Relaxed structures: P6422 TaSi2(10-11) on Pbca ZnAs(100)

3 cells of TaSi2(10-11) on 2 of ZnAs(100), with [01-1-1] along [011]; the film is strained by +0.9% and −2.8% in the plane and +0.7% along its normal. The learned potential PET-MAD placed the film on the substrate, for up to three pairs of terminations. DFT then relaxed up to 6 Å on each side of the interface, with the rest of the substrate held and the rest of the film rigid, and the same atoms of each slab alone.

The interface (64 As, 72 Si, 36 Ta and 64 Zn atoms), relaxed in r2SCAN+rVV10:
236
Lattice="7.2148 7.5307 0 -7.2148 7.5307 0 0 0 50.4" pbc="T T F"
As -0.565 0.799 7.147
As -3.038 4.56 7.142
As 4.177 4.56 7.142
As -0.565 8.33 7.147
Zn 0.923 2.309 8.246
Zn -4.521 6.079 8.238
Zn 2.693 6.079 8.238
Zn 0.923 9.84 8.246
Zn -1.099 4.926 8.547
Zn -1.099 12.456 8.547
Zn -2.499 8.694 8.557
Zn 4.716 8.694 8.557
As 0.463 6.848 8.819
As -4.061 10.615 8.819
As 3.153 10.615 8.819
As 0.463 14.379 8.819
As -0.515 3.058 10.203
As -3.086 6.817 10.202
As 4.129 6.817 10.202
As -0.515 10.589 10.203
Zn 0.83 0.99 10.829
Zn -4.432 4.752 10.826
Zn 2.783 4.752 10.826
Zn 0.83 8.521 10.829
Zn -0.83 6.522 11.157
Zn -2.771 10.288 11.159
Zn 4.444 10.288 11.159
Zn -0.83 14.053 11.157
As 0.539 4.55 11.793
As -4.14 8.314 11.793
As 3.075 8.314 11.793
As 0.539 12.081 11.793
As -0.534 0.765 13.032
As -3.074 4.53 13.032
As 4.141 4.53 13.032
As -0.534 8.295 13.032
Zn 0.836 2.761 13.589
Zn -4.444 6.526 13.589
Zn 2.771 6.526 13.589
Zn 0.836 10.291 13.589
Zn -0.836 4.77 14.029
Zn -2.771 8.535 14.029
Zn 4.444 8.535 14.029
Zn -0.836 12.301 14.029
As 0.534 6.766 14.586
As -4.141 10.531 14.586
As 3.073 10.531 14.586
As 0.534 14.297 14.586
As -0.534 3.001 15.862
As -3.074 6.766 15.862
As 4.141 6.766 15.862
As -0.534 10.531 15.862
Zn 0.836 1.005 16.419
Zn -4.444 4.77 16.419
Zn 2.771 4.77 16.419
Zn 0.836 8.535 16.419
Zn -0.836 6.526 16.86
Zn -2.771 10.291 16.86
Zn 4.444 10.291 16.86
Zn -0.836 14.057 16.86
As 0.534 4.53 17.417
As -4.141 8.295 17.417
As 3.073 8.295 17.417
As 0.534 12.061 17.417
As -0.534 0.765 18.693
As -3.074 4.53 18.693
As 4.141 4.53 18.693
As -0.534 8.295 18.693
Zn 0.836 2.761 19.25
Zn -4.444 6.526 19.25
Zn 2.771 6.526 19.25
Zn 0.836 10.291 19.25
Zn -0.836 4.77 19.69
Zn -2.771 8.535 19.69
Zn 4.444 8.535 19.69
Zn -0.836 12.301 19.69
As 0.534 6.766 20.247
As -4.141 10.531 20.247
As 3.073 10.531 20.247
As 0.534 14.297 20.247
As -0.534 3.001 21.523
As -3.074 6.766 21.523
As 4.141 6.766 21.523
As -0.534 10.531 21.523
Zn 0.836 1.005 22.08
Zn -4.444 4.77 22.08
Zn 2.771 4.77 22.08
Zn 0.836 8.535 22.08
Zn -0.836 6.526 22.521
Zn -2.771 10.291 22.521
Zn 4.444 10.291 22.521
Zn -0.836 14.057 22.521
As 0.534 4.53 23.078
As -4.141 8.295 23.078
As 3.073 8.295 23.078
As 0.534 12.061 23.078
As 4.139 4.568 24.339
As -0.492 8.299 24.318
As -0.527 0.835 24.354
As -3.09 4.522 24.353
Zn 0.913 2.813 24.927
Zn 2.742 6.526 24.911
Zn 0.793 10.329 24.872
Zn -4.46 6.541 24.976
Zn -2.727 8.585 25.237
Zn -0.853 4.869 25.313
Zn 4.409 8.576 25.286
Zn -0.855 12.426 25.274
As 0.545 6.807 25.901
As 3.012 10.561 25.91
As 0.472 14.359 25.929
As -4.067 10.541 25.97
As -0.474 2.987 27.014
As -2.913 6.678 27.136
As -0.515 10.636 27.073
As 4.066 6.79 27.167
Zn 0.538 8.411 27.762
Zn 4.524 10.032 27.829
Zn 2.976 4.785 28.004
As -4.344 8.454 27.99
Zn -4.176 4.689 28.059
Zn 6.363 6.928 28.143
Zn -2.657 10.437 28.416
As 0.583 12.408 28.447
As 0.419 4.728 28.522
Zn 0.539 1.39 28.804
Zn -1.598 7.742 29.034
As 3.113 8.189 29.004
Si 1.859 3.548 29.99
Si -2.907 3.649 29.971
Si -0.618 10.982 29.967
Ta 5.462 8.847 30.417
Si 5.378 6.335 30.462
Si -4.21 6.389 30.522
Si 0.421 6.418 30.454
Ta 0.733 8.838 30.481
Ta -4.105 8.871 30.483
Ta -3.004 11.69 30.981
Ta 1.775 11.768 30.959
Ta -0.606 4.238 31.106
Si 0.669 2.055 31.506
Ta 3.02 7.116 31.507
Si 3.109 9.667 31.537
Ta -6.625 7.075 31.601
Si -1.703 9.558 31.605
Ta -1.844 7.056 31.682
Si 1.819 4.919 32.039
Si -0.595 12.411 32.036
Si -3.032 4.886 32.098
Si -1.838 2.728 32.741
Si 5.355 7.787 32.747
Si 0.567 10.283 32.733
Si -4.285 7.791 32.813
Si 0.561 7.794 32.79
Si -4.258 10.306 32.755
Si -5.424 5.662 33.375
Si -0.599 5.684 33.429
Si 4.192 5.672 33.352
Si 3.091 8.455 33.841
Si 0.677 0.948 33.866
Ta 0.618 3.5 33.914
Si -1.713 8.483 33.902
Ta -1.774 11.031 33.919
Ta 3.023 11.011 33.926
Ta -3.016 6.347 34.522
Ta 1.797 6.335 34.518
Ta -0.607 13.873 34.492
Si -1.724 4.209 35.128
Si 3.098 4.218 35.117
Ta -4.191 9.199 35.099
Ta 0.626 9.198 35.092
Ta 5.427 9.189 35.088
Si 0.69 11.748 35.127
Si -5.422 7.008 35.625
Si -0.613 7.008 35.625
Si 4.197 7.008 35.625
Si 0.56 2.387 36.282
Si -4.252 4.88 36.255
Si 0.558 4.88 36.255
Si -1.845 9.918 36.282
Si 2.965 9.918 36.282
Si -1.847 12.411 36.255
Si -3.016 7.784 36.907
Si 1.794 7.784 36.907
Si 6.603 7.784 36.907
Si -1.727 3.063 37.399
Ta -1.789 5.607 37.444
Ta 3.02 5.607 37.444
Si -4.132 10.594 37.399
Si 0.678 10.594 37.399
Ta 0.616 13.137 37.444
Ta -5.415 8.462 38.024
Ta -0.606 8.462 38.024
Ta 4.204 8.462 38.024
Ta 0.613 3.764 38.597
Si -4.13 6.319 38.608
Si 0.679 6.319 38.608
Si 5.489 6.319 38.608
Ta -1.792 11.295 38.597
Ta 3.018 11.295 38.597
Si -0.608 1.61 39.136
Si -3.013 9.141 39.136
Si 1.797 9.141 39.136
Si -6.669 6.992 39.733
Si -1.859 6.992 39.733
Si 2.95 6.992 39.733
Si -1.848 4.511 39.788
Si 2.961 4.511 39.788
Si 0.556 12.042 39.788
Si 1.802 2.404 40.432
Si -0.603 9.935 40.432
Si 4.207 9.935 40.432
Si -4.172 5.163 40.878
Si 0.638 5.163 40.878
Ta -4.207 7.701 40.868
Ta 0.603 7.701 40.868
Ta 5.413 7.701 40.868
Si -1.767 12.694 40.878
Ta -0.654 3.018 41.567
Ta -3.059 10.548 41.567
Ta 1.751 10.548 41.567
Si 0.731 0.891 41.926
Si -1.674 8.421 41.926
Si 3.136 8.421 41.926
Ta -1.792 5.912 42.068
Ta 3.017 5.912 42.068
Ta 0.612 13.443 42.068
Si -3.178 3.848 42.713
Si 1.632 3.848 42.713
Si -0.773 11.379 42.713
Si -4.231 6.238 43.212
Si 0.579 6.238 43.212
Si 5.388 6.238 43.212
Si -3.468 8.496 43.368
Si 1.342 8.496 43.368
Si 6.152 8.496 43.368

The strained slab of P6422 TaSi2(10-11) alone (72 Si and 36 Ta atoms), relaxed in r2SCAN+rVV10:
108
Lattice="7.2148 7.5307 0 -7.2148 7.5307 0 0 0 26.88" pbc="T T F"
Si -2.981 3.637 6.688
Si 1.829 3.637 6.688
Si -0.576 11.168 6.688
Si -4.23 6.436 7.246
Si 0.58 6.436 7.247
Si 5.39 6.436 7.247
Ta -4.094 8.964 7.323
Ta 0.715 8.964 7.323
Ta 5.525 8.964 7.323
Ta -0.597 4.243 7.88
Ta -3.002 11.774 7.88
Ta 1.808 11.774 7.88
Si 0.753 2.117 8.231
Si -1.652 9.647 8.231
Si 3.158 9.647 8.231
Ta -6.598 7.126 8.395
Ta -1.788 7.126 8.395
Ta 3.022 7.126 8.395
Si -2.98 4.908 8.815
Si 1.83 4.908 8.815
Si -0.575 12.439 8.815
Si -1.844 2.788 9.558
Si -4.228 7.832 9.585
Si 0.582 7.832 9.585
Si 5.392 7.832 9.585
Si -4.249 10.318 9.558
Si 0.561 10.318 9.558
Si -5.41 5.724 10.191
Si -0.6 5.724 10.191
Si 4.21 5.724 10.191
Si 0.715 0.99 10.651
Ta 0.631 3.541 10.711
Si -1.69 8.52 10.651
Si 3.12 8.52 10.651
Ta -1.774 11.072 10.711
Ta 3.036 11.072 10.711
Ta -2.993 6.389 11.323
Ta 1.817 6.389 11.323
Ta -0.588 13.919 11.323
Si -1.701 4.259 11.927
Si 3.109 4.259 11.927
Ta -4.172 9.237 11.902
Ta 0.638 9.237 11.902
Ta 5.447 9.237 11.902
Si 0.704 11.789 11.927
Si -5.404 7.05 12.426
Si -0.595 7.05 12.426
Si 4.215 7.05 12.426
Si 0.578 2.43 13.083
Si -4.234 4.923 13.056
Si 0.576 4.923 13.056
Si -1.827 9.96 13.083
Si 2.982 9.96 13.083
Si -1.829 12.453 13.056
Si -2.998 7.827 13.708
Si 1.811 7.827 13.708
Si 6.621 7.827 13.708
Si -1.709 3.106 14.2
Ta -1.772 5.649 14.246
Ta 3.038 5.649 14.246
Si -4.114 10.637 14.2
Si 0.696 10.637 14.2
Ta 0.633 13.18 14.246
Ta -5.398 8.505 14.825
Ta -0.588 8.505 14.825
Ta 4.222 8.505 14.825
Ta 0.631 3.807 15.398
Si -4.112 6.361 15.409
Si 0.697 6.361 15.409
Si 5.507 6.361 15.409
Ta -1.774 11.337 15.398
Ta 3.036 11.337 15.398
Si -0.59 1.653 15.937
Si -2.995 9.183 15.937
Si 1.815 9.183 15.937
Si -6.651 7.035 16.534
Si -1.841 7.035 16.534
Si 2.968 7.035 16.534
Si -1.831 4.554 16.589
Si 2.979 4.554 16.589
Si 0.574 12.085 16.589
Si 1.82 2.447 17.233
Si -0.585 9.978 17.233
Si 4.225 9.978 17.233
Si -4.154 5.205 17.679
Si 0.656 5.205 17.679
Ta -4.189 7.743 17.669
Ta 0.621 7.743 17.669
Ta 5.431 7.743 17.669
Si -1.749 12.736 17.679
Ta -0.636 3.06 18.368
Ta -3.041 10.591 18.368
Ta 1.769 10.591 18.368
Si 0.749 0.933 18.727
Si -1.656 8.464 18.727
Si 3.154 8.464 18.727
Ta -1.775 5.955 18.869
Ta 3.035 5.955 18.869
Ta 0.63 13.485 18.869
Si -3.16 3.891 19.514
Si 1.65 3.891 19.514
Si -0.755 11.422 19.514
Si -4.213 6.28 20.014
Si 0.597 6.28 20.014
Si 5.406 6.28 20.014
Si -3.45 8.539 20.169
Si 1.36 8.539 20.169
Si 6.17 8.539 20.169

The interface (64 As, 72 Si, 36 Ta and 64 Zn atoms), relaxed in r2SCAN+rVV10:
236
Lattice="7.2148 7.5307 0 -7.2148 7.5307 0 0 0 50.4" pbc="T T F"
As -0.565 0.799 7.075
As -3.038 4.56 7.07
As 4.177 4.56 7.07
As -0.565 8.33 7.075
Zn 0.923 2.309 8.174
Zn -4.521 6.079 8.166
Zn 2.693 6.079 8.166
Zn 0.923 9.84 8.174
Zn -1.099 4.926 8.475
Zn -2.499 8.694 8.485
Zn 4.716 8.694 8.485
Zn -1.099 12.456 8.475
As 0.463 6.848 8.747
As -4.061 10.615 8.747
As 3.153 10.615 8.747
As 0.463 14.379 8.747
As -0.515 3.058 10.131
As -3.086 6.817 10.13
As 4.129 6.817 10.13
As -0.515 10.589 10.131
Zn 0.83 0.99 10.757
Zn -4.432 4.752 10.754
Zn 2.783 4.752 10.754
Zn 0.83 8.521 10.757
Zn -0.83 6.522 11.085
Zn -2.771 10.288 11.087
Zn 4.444 10.288 11.087
Zn -0.83 14.053 11.085
As 0.539 4.55 11.721
As -4.14 8.314 11.721
As 3.075 8.314 11.721
As 0.539 12.081 11.721
As -0.534 0.765 12.96
As -3.074 4.53 12.96
As 4.141 4.53 12.96
As -0.534 8.295 12.96
Zn 0.836 2.761 13.517
Zn -4.444 6.526 13.517
Zn 2.771 6.526 13.517
Zn 0.836 10.291 13.517
Zn -0.836 4.77 13.957
Zn -2.771 8.535 13.957
Zn 4.444 8.535 13.957
Zn -0.836 12.301 13.957
As 0.534 6.766 14.514
As -4.141 10.531 14.514
As 3.073 10.531 14.514
As 0.534 14.297 14.514
As -0.534 3.001 15.791
As -3.074 6.766 15.791
As 4.141 6.766 15.791
As -0.534 10.531 15.791
Zn 0.836 1.005 16.348
Zn -4.444 4.77 16.348
Zn 2.771 4.77 16.348
Zn 0.836 8.535 16.348
Zn -0.836 6.526 16.788
Zn -2.771 10.291 16.788
Zn 4.444 10.291 16.788
Zn -0.836 14.057 16.788
As 0.534 4.53 17.345
As -4.141 8.295 17.345
As 3.073 8.295 17.345
As 0.534 12.061 17.345
As -0.534 0.765 18.621
As -3.074 4.53 18.621
As 4.141 4.53 18.621
As -0.534 8.295 18.621
Zn 0.836 2.761 19.178
Zn -4.444 6.526 19.178
Zn 2.771 6.526 19.178
Zn 0.836 10.291 19.178
Zn -0.836 4.77 19.618
Zn -2.771 8.535 19.618
Zn 4.444 8.535 19.618
Zn -0.836 12.301 19.618
As 0.534 6.766 20.175
As -4.141 10.531 20.175
As 3.073 10.531 20.175
As 0.534 14.297 20.175
As -0.534 3.001 21.451
As -3.074 6.766 21.451
As 4.141 6.766 21.451
As -0.534 10.531 21.451
Zn 0.836 1.005 22.009
Zn -4.444 4.77 22.009
Zn 2.771 4.77 22.009
Zn 0.836 8.535 22.009
Zn -0.836 6.526 22.449
Zn -2.771 10.291 22.449
Zn 4.444 10.291 22.449
Zn -0.836 14.057 22.449
As 0.534 4.53 23.006
As -4.141 8.295 23.006
As 3.073 8.295 23.006
As 0.534 12.061 23.006
As -0.478 0.822 24.187
As -3.108 4.533 24.273
As 4.074 4.567 24.289
As -0.518 8.266 24.32
Zn 0.956 2.805 24.834
Zn -4.392 6.58 24.841
Zn 2.684 6.572 24.988
Zn 0.621 10.349 25.032
Zn -0.948 12.592 25.09
Zn -0.857 4.781 25.183
Zn -2.76 8.612 25.219
Zn 4.488 8.647 25.164
As 0.576 14.314 25.7
As 2.972 10.555 25.795
As -4.031 10.574 25.931
As 0.419 6.699 25.957
As -0.386 2.941 26.949
As 4.451 6.795 26.908
As -3.242 7.019 27.176
As -0.364 9.869 27.516
Zn 0.479 0.739 27.585
Zn -2.614 2.862 27.73
Zn -4.147 4.804 27.651
Zn 3.048 5.058 27.977
Zn -0.95 7.488 28.021
Zn -2.773 10.391 28.229
As 0.605 4.603 28.389
As 0.804 12.722 28.442
Zn 1.393 8.28 28.763
As -4.659 8.376 28.845
As 4.052 8.323 28.87
Zn -1.587 13.398 28.857
Si 2.119 3.242 29.594
Si -0.529 11.072 29.56
Si -2.861 4.375 29.705
Si 2.882 6.582 30.213
Si -1.825 6.678 30.25
Si 0.656 14.3 30.255
Ta -2.945 11.973 30.726
Si -0.553 1.964 30.835
Ta -0.526 4.463 30.822
Si 1.774 9.55 30.845
Ta 1.926 12.049 30.798
Si -2.901 9.476 30.875
Ta 5.376 7.382 31.242
Ta 0.583 7.335 31.334
Ta -4.178 7.373 31.356
Si 1.89 5.186 31.928
Ta 4.244 10.242 31.922
Si -0.487 12.779 31.899
Ta 1.844 2.65 32.01
Si -2.865 5.266 32.042
Ta -0.537 10.226 31.982
Si -1.741 8.015 32.432
Si 3.023 8.021 32.352
Si -6.596 8.035 32.457
Si 4.215 5.883 33.049
Si -0.621 3.363 33.14
Si -5.424 5.888 33.083
Si -0.59 5.87 33.097
Si -3.003 10.933 33.107
Si 1.796 10.924 33.131
Si 5.422 8.791 33.726
Si -4.154 8.795 33.767
Si 0.634 8.795 33.758
Si -2.885 4.064 34.242
Si 1.944 4.073 34.234
Si -0.478 11.607 34.223
Ta -2.924 6.625 34.313
Ta 1.877 6.626 34.261
Ta -0.539 14.153 34.277
Ta 0.64 1.938 34.878
Ta -1.765 9.475 34.884
Ta 3.046 9.47 34.861
Ta -0.535 4.79 35.445
Ta 4.274 4.79 35.445
Ta 1.87 12.321 35.445
Si -5.284 7.334 35.491
Si -0.474 7.334 35.491
Si 4.336 7.334 35.491
Si -1.766 2.615 35.983
Si -4.171 10.146 35.983
Si 0.639 10.146 35.983
Si -2.999 5.526 36.64
Si 1.811 5.526 36.64
Si -3 8.019 36.613
Si 1.809 8.019 36.613
Si 6.619 8.019 36.613
Si -0.594 13.056 36.64
Si 0.64 3.392 37.265
Si -1.765 10.922 37.265
Si 3.045 10.922 37.265
Si -5.285 6.202 37.757
Si -0.475 6.202 37.757
Si 4.335 6.202 37.757
Ta -5.348 8.745 37.803
Ta -0.538 8.745 37.803
Ta 4.272 8.745 37.803
Ta -1.764 4.058 38.367
Ta 3.046 4.058 38.367
Ta 0.641 11.589 38.367
Si -0.475 1.942 38.947
Ta -2.936 6.886 38.947
Ta 1.873 6.886 38.947
Si -2.88 9.473 38.947
Si 1.929 9.473 38.947
Ta -0.531 14.417 38.947
Si -4.191 4.73 39.501
Si 0.619 4.73 39.501
Si -1.786 12.261 39.501
Si 1.808 2.605 40.117
Si -5.411 7.627 40.116
Si -0.601 7.627 40.116
Si 4.208 7.627 40.116
Si -0.597 10.136 40.117
Si 4.212 10.136 40.117
Si -1.771 5.49 40.804
Si 3.039 5.49 40.804
Si 0.634 13.021 40.804
Si -0.456 0.786 41.078
Si -2.861 8.316 41.078
Si 1.949 8.316 41.078
Ta -0.554 3.295 41.288
Ta -2.959 10.826 41.288
Ta 1.851 10.826 41.288
Ta -4.188 6.218 41.861
Ta 0.622 6.218 41.861
Ta 5.432 6.218 41.861
Ta -5.335 8.967 42.396
Ta -0.525 8.967 42.396
Ta 4.285 8.967 42.396
Si -3.001 3.985 42.45
Si 1.809 3.985 42.45
Si -0.596 11.515 42.45
Si -1.74 6.521 43.058
Si 3.07 6.521 43.058
Si 0.665 14.052 43.058
Si -0.55 1.081 43.404
Si -2.954 8.612 43.404
Si 1.855 8.612 43.404

The strained slab of P6422 TaSi2(10-11) alone (72 Si and 36 Ta atoms), relaxed in r2SCAN+rVV10:
108
Lattice="7.2148 7.5307 0 -7.2148 7.5307 0 0 0 26.88" pbc="T T F"
Si -2.915 4.715 6.575
Si 1.894 4.715 6.575
Si -0.511 12.247 6.575
Si -6.535 6.843 7.037
Si -1.725 6.843 7.037
Si 3.084 6.842 7.037
Si -0.619 1.963 7.57
Ta -0.458 4.487 7.632
Si -3.024 9.494 7.57
Si 1.786 9.494 7.57
Ta -2.863 12.018 7.632
Ta 1.947 12.018 7.632
Ta -4.168 7.286 8.175
Ta 0.641 7.286 8.175
Ta 5.451 7.286 8.175
Ta 1.833 2.689 8.728
Ta -0.572 10.22 8.728
Ta 4.237 10.22 8.728
Si -2.806 5.23 8.896
Si 2.004 5.23 8.896
Si -0.401 12.76 8.896
Si -6.555 8.02 9.226
Si -1.745 8.02 9.226
Si 3.065 8.02 9.226
Si -0.6 3.36 9.931
Si -5.404 5.871 9.905
Si -0.594 5.871 9.905
Si 4.216 5.871 9.905
Si -3.005 10.891 9.931
Si 1.805 10.891 9.931
Si -4.193 8.791 10.54
Si 0.617 8.791 10.54
Si 5.427 8.791 10.54
Si -2.89 4.045 11.071
Si 1.92 4.045 11.071
Ta -2.931 6.626 11.1
Ta 1.879 6.626 11.1
Si -0.485 11.575 11.071
Ta -0.526 14.157 11.1
Ta 0.635 1.923 11.686
Ta -1.77 9.454 11.686
Ta 3.039 9.454 11.686
Ta -0.54 4.776 12.262
Ta 4.27 4.776 12.262
Si -5.288 7.32 12.308
Si -0.478 7.32 12.308
Si 4.332 7.32 12.308
Ta 1.865 12.307 12.262
Si -1.771 2.601 12.8
Si -4.176 10.132 12.8
Si 0.634 10.132 12.8
Si -3.005 8.005 13.43
Si 1.805 8.005 13.43
Si 6.615 8.005 13.43
Si -3.003 5.512 13.457
Si 1.806 5.512 13.457
Si -0.598 13.042 13.457
Si 0.636 3.378 14.083
Si -1.769 10.908 14.083
Si 3.04 10.908 14.083
Si -5.29 6.188 14.574
Si -0.48 6.188 14.574
Si 4.33 6.188 14.574
Ta -5.352 8.731 14.62
Ta -0.543 8.731 14.62
Ta 4.267 8.731 14.62
Ta -1.768 4.044 15.185
Ta 3.042 4.044 15.185
Ta 0.637 11.575 15.185
Si -0.48 1.928 15.765
Ta -2.941 6.872 15.764
Ta 1.869 6.872 15.764
Si -2.885 9.459 15.765
Si 1.925 9.459 15.765
Ta -0.536 14.403 15.764
Si -4.195 4.716 16.319
Si 0.615 4.716 16.319
Si -1.79 12.247 16.319
Si 1.803 2.591 16.935
Si -5.416 7.613 16.934
Si -0.606 7.613 16.934
Si 4.204 7.613 16.934
Si -0.602 10.122 16.935
Si 4.208 10.122 16.935
Si -1.775 5.476 17.621
Si 3.034 5.476 17.621
Si 0.63 13.007 17.621
Si -0.46 0.772 17.896
Si -2.865 8.302 17.896
Si 1.944 8.302 17.896
Ta -0.559 3.281 18.105
Ta -2.964 10.812 18.105
Ta 1.846 10.812 18.105
Ta -4.192 6.204 18.678
Ta 0.618 6.204 18.678
Ta 5.427 6.204 18.678
Ta -5.34 8.953 19.213
Ta -0.53 8.953 19.213
Ta 4.28 8.953 19.213
Si -3.005 3.971 19.267
Si 1.805 3.971 19.267
Si -0.6 11.501 19.267
Si -1.744 6.507 19.876
Si 3.065 6.507 19.876
Si 0.66 14.038 19.876
Si -0.554 1.067 20.221
Si -2.959 8.598 20.221
Si 1.851 8.598 20.221

The interface (64 As, 72 Si, 36 Ta and 64 Zn atoms), relaxed in r2SCAN+rVV10:
236
Lattice="7.2148 7.5307 0 -7.2148 7.5307 0 0 0 50.4" pbc="T T F"
As -0.565 0.799 7.115
As -3.038 4.56 7.11
As 4.177 4.56 7.11
As -0.565 8.33 7.115
Zn 0.923 2.309 8.214
Zn -4.521 6.079 8.206
Zn 2.693 6.079 8.206
Zn 0.923 9.84 8.214
Zn -1.099 4.926 8.515
Zn -2.499 8.694 8.525
Zn 4.716 8.694 8.525
Zn -1.099 12.456 8.515
As 0.463 6.848 8.787
As -4.061 10.615 8.787
As 3.153 10.615 8.787
As 0.463 14.379 8.787
As -0.515 3.058 10.171
As -3.086 6.817 10.17
As 4.129 6.817 10.17
As -0.515 10.589 10.171
Zn 0.83 0.99 10.797
Zn -4.432 4.752 10.794
Zn 2.783 4.752 10.794
Zn 0.83 8.521 10.797
Zn -0.83 6.522 11.124
Zn -2.771 10.288 11.127
Zn 4.444 10.288 11.127
Zn -0.83 14.053 11.124
As 0.539 4.55 11.76
As -4.14 8.314 11.761
As 3.075 8.314 11.761
As 0.539 12.081 11.76
As -0.534 0.765 13
As -3.074 4.53 13
As 4.141 4.53 13
As -0.534 8.295 13
Zn 0.836 2.761 13.557
Zn -4.444 6.526 13.557
Zn 2.771 6.526 13.557
Zn 0.836 10.291 13.557
Zn -0.836 4.77 13.997
Zn -2.771 8.535 13.997
Zn 4.444 8.535 13.997
Zn -0.836 12.301 13.997
As 0.534 6.766 14.554
As -4.141 10.531 14.554
As 3.073 10.531 14.554
As 0.534 14.297 14.554
As -0.534 3.001 15.83
As -3.074 6.766 15.83
As 4.141 6.766 15.83
As -0.534 10.531 15.83
Zn 0.836 1.005 16.387
Zn -4.444 4.77 16.387
Zn 2.771 4.77 16.387
Zn 0.836 8.535 16.387
Zn -0.836 6.526 16.828
Zn -2.771 10.291 16.828
Zn 4.444 10.291 16.828
Zn -0.836 14.057 16.828
As 0.534 4.53 17.385
As -4.141 8.295 17.385
As 3.073 8.295 17.385
As 0.534 12.061 17.385
As -0.534 0.765 18.661
As -3.074 4.53 18.661
As 4.141 4.53 18.661
As -0.534 8.295 18.661
Zn 0.836 2.761 19.218
Zn -4.444 6.526 19.218
Zn 2.771 6.526 19.218
Zn 0.836 10.291 19.218
Zn -0.836 4.77 19.658
Zn -2.771 8.535 19.658
Zn 4.444 8.535 19.658
Zn -0.836 12.301 19.658
As 0.534 6.766 20.215
As -4.141 10.531 20.215
As 3.073 10.531 20.215
As 0.534 14.297 20.215
As -0.534 3.001 21.491
As -3.074 6.766 21.491
As 4.141 6.766 21.491
As -0.534 10.531 21.491
Zn 0.836 1.005 22.048
Zn -4.444 4.77 22.048
Zn 2.771 4.77 22.048
Zn 0.836 8.535 22.048
Zn -0.836 6.526 22.489
Zn -2.771 10.291 22.489
Zn 4.444 10.291 22.489
Zn -0.836 14.057 22.489
As 0.534 4.53 23.046
As -4.141 8.295 23.046
As 3.073 8.295 23.046
As 0.534 12.061 23.046
As -0.5 0.827 24.265
As 4.096 4.533 24.297
As -3.046 4.55 24.302
As -0.52 8.254 24.352
Zn 0.893 2.776 24.935
Zn -4.462 6.545 24.85
Zn 2.827 6.58 24.888
Zn 0.82 10.28 24.918
Zn -0.898 12.408 25.222
Zn -0.802 4.736 25.332
Zn -2.755 8.6 25.283
Zn 4.516 8.602 25.282
As 3.098 10.538 25.834
As 0.516 14.326 25.832
As 0.586 6.741 25.915
As -4.103 10.553 25.899
As -3.106 6.829 27.036
As 4.159 6.864 27.083
As -0.5 2.946 27.233
As -0.693 10.405 27.158
Zn -4.386 4.817 27.5
Zn 0.617 0.82 27.811
Zn 3.197 4.635 27.759
Zn -0.94 6.259 27.88
Zn 0.567 8.412 27.976
As 0.442 12.304 28.121
Zn -2.719 2.843 28.272
As 2.95 8.476 28.542
As -4.042 8.527 28.556
Zn 6.131 6.586 28.732
As 1.04 3.962 28.984
Zn -1.801 9.978 29.317
Si 2.024 12.513 29.907
Si -5.59 7.348 29.962
Si -0.654 7.619 30.041
Si -0.993 5.129 30.066
Si 4.116 5.066 30.053
Si 4.336 7.522 30.18
Si -1.954 2.884 30.622
Si -4.343 10.517 30.748
Si 0.501 10.477 30.716
Si -3.071 5.698 31.117
Ta -3.088 8.254 31.137
Si 1.83 5.713 31.164
Ta 1.698 8.226 31.19
Ta 6.561 8.195 31.195
Si -0.704 13.238 31.3
Ta 0.441 3.599 31.74
Ta -1.907 11.1 31.819
Ta 2.875 11.106 31.853
Ta -0.636 6.403 32.334
Si -5.487 8.958 32.303
Si 4.172 8.955 32.347
Ta -5.494 6.395 32.37
Ta 4.094 6.393 32.438
Si -0.617 8.958 32.393
Si -1.937 4.24 32.856
Si 2.866 4.233 32.911
Si 0.485 11.758 32.897
Si -0.751 2.112 33.512
Si -3.142 7.116 33.503
Si 1.657 7.13 33.538
Si -3.176 9.609 33.497
Si 1.64 9.615 33.518
Si 6.451 7.145 33.554
Si -4.315 5.026 34.202
Si 0.485 5.012 34.186
Si -1.9 12.545 34.21
Ta 1.711 2.824 34.708
Si -5.425 7.808 34.652
Si -0.623 7.811 34.659
Si 4.189 7.823 34.679
Ta -0.692 10.358 34.717
Ta 4.124 10.368 34.702
Ta -1.918 5.693 35.302
Ta 2.898 5.691 35.306
Ta 0.491 13.223 35.305
Ta -0.688 1.005 35.879
Si -0.626 3.549 35.925
Ta -3.093 8.536 35.879
Ta 1.717 8.536 35.879
Si -3.031 11.08 35.925
Si 1.779 11.08 35.925
Si -4.324 6.361 36.417
Si 0.486 6.361 36.417
Si 5.296 6.361 36.417
Si -3.153 4.233 37.047
Si 1.657 4.233 37.047
Si -0.748 11.764 37.047
Si 1.658 1.741 37.074
Si -0.747 9.271 37.074
Si 4.063 9.271 37.074
Si -6.728 7.137 37.7
Si -1.918 7.137 37.7
Si 2.892 7.137 37.7
Si -0.638 2.412 38.176
Ta -0.69 4.951 38.198
Ta 4.12 4.951 38.198
Si -3.043 9.943 38.176
Si 1.767 9.943 38.176
Ta 1.715 12.482 38.198
Ta -4.315 7.803 38.787
Ta 0.495 7.803 38.787
Ta 5.305 7.803 38.787
Ta 1.71 3.118 39.376
Si -3.03 5.658 39.44
Si 1.78 5.658 39.44
Ta -0.695 10.649 39.376
Ta 4.114 10.649 39.376
Si -0.625 13.188 39.44
Si 0.478 0.964 39.899
Si -1.927 8.494 39.899
Si 2.883 8.494 39.899
Si -0.753 3.872 40.525
Si -5.542 6.367 40.523
Si -0.732 6.367 40.523
Si 4.077 6.367 40.523
Si -3.157 11.402 40.525
Si 1.652 11.402 40.525
Si -4.333 9.281 41.257
Si 0.477 9.281 41.257
Si 5.286 9.281 41.257
Ta -3.093 7.076 41.683
Ta 1.717 7.076 41.683
Ta 6.527 7.076 41.683
Si -3.033 4.58 42.041
Si 1.776 4.58 42.041
Si -0.628 12.111 42.041
Ta 0.478 2.419 42.218
Ta -1.927 9.95 42.218
Ta 2.883 9.95 42.218
Ta -0.639 5.244 42.767
Ta 4.17 5.244 42.767
Ta 1.765 12.775 42.767
Si -5.556 7.761 42.872
Si -0.746 7.761 42.872
Si 4.064 7.761 42.872
Si -1.86 3.015 43.422
Si -4.265 10.546 43.422
Si 0.545 10.546 43.422
